Relaxed surfaces of SrTeI2Na2 (Ibam)

Miller indices refer to the conventional cell with roughly a = 13.0 Å, b = 19.6 Å, c = 6.5 Å. A slab's termination, or an adsorbate's site, needn't be the most stable one. Unless it was free, the lattice is the bulk crystal's, which may come from another functional.

A (110) slab (16 I, 16 Na, 8 Sr and 8 Te atoms), relaxed in r2SCAN+rVV10 with the first 28 atoms held:
48
Lattice="6.54 0 0 3.27 11.7412 0 0 0 36.3709" pbc="T T F"
Sr 3.27 11.286 12.325
Te 6.54 11.41 12.297
Te 6.54 6.728 13.244
Sr 3.27 6.853 13.216
Na 3.27 2.239 14.091
I 6.54 2.353 14.157
Sr 6.54 9.514 14.987
Te 3.27 9.537 15.113
Na 6.54 5.079 15.886
I 3.27 4.92 15.989
Na 6.54 0.442 16.79
I 3.27 0.547 16.87
Na 3.27 7.736 17.655
I 6.54 7.702 17.841
I 6.54 3.229 18.53
Na 3.27 3.195 18.716
I 3.27 10.384 19.501
Na 6.54 10.489 19.581
I 3.27 6.012 20.382
Na 6.54 5.853 20.485
Te 3.27 1.395 21.258
Sr 6.54 1.417 21.384
I 6.54 8.579 22.214
Na 3.27 8.693 22.28
Te 6.54 4.204 23.127
Sr 3.27 4.079 23.155
Sr 6.54 11.387 24.046
Te 3.27 11.262 24.074
I 6.54 10.575 7.716
Na 3.27 10.591 8.082
I 6.54 5.839 8.634
Na 3.27 5.968 8.934
I 6.54 1.534 9.592
Na 3.27 1.242 9.708
Te 3.27 8.61 10.411
Sr 6.54 8.62 10.472
I 3.27 4.023 11.368
Na 6.54 4.203 11.391
Na 6.54 6.729 24.98
I 3.27 6.908 25.003
Sr 6.54 2.312 25.899
Te 3.27 2.321 25.96
Na 3.27 9.69 26.663
I 6.54 9.398 26.779
Na 3.27 4.964 27.437
I 6.54 5.092 27.737
Na 3.27 0.341 28.289
I 6.54 0.357 28.655
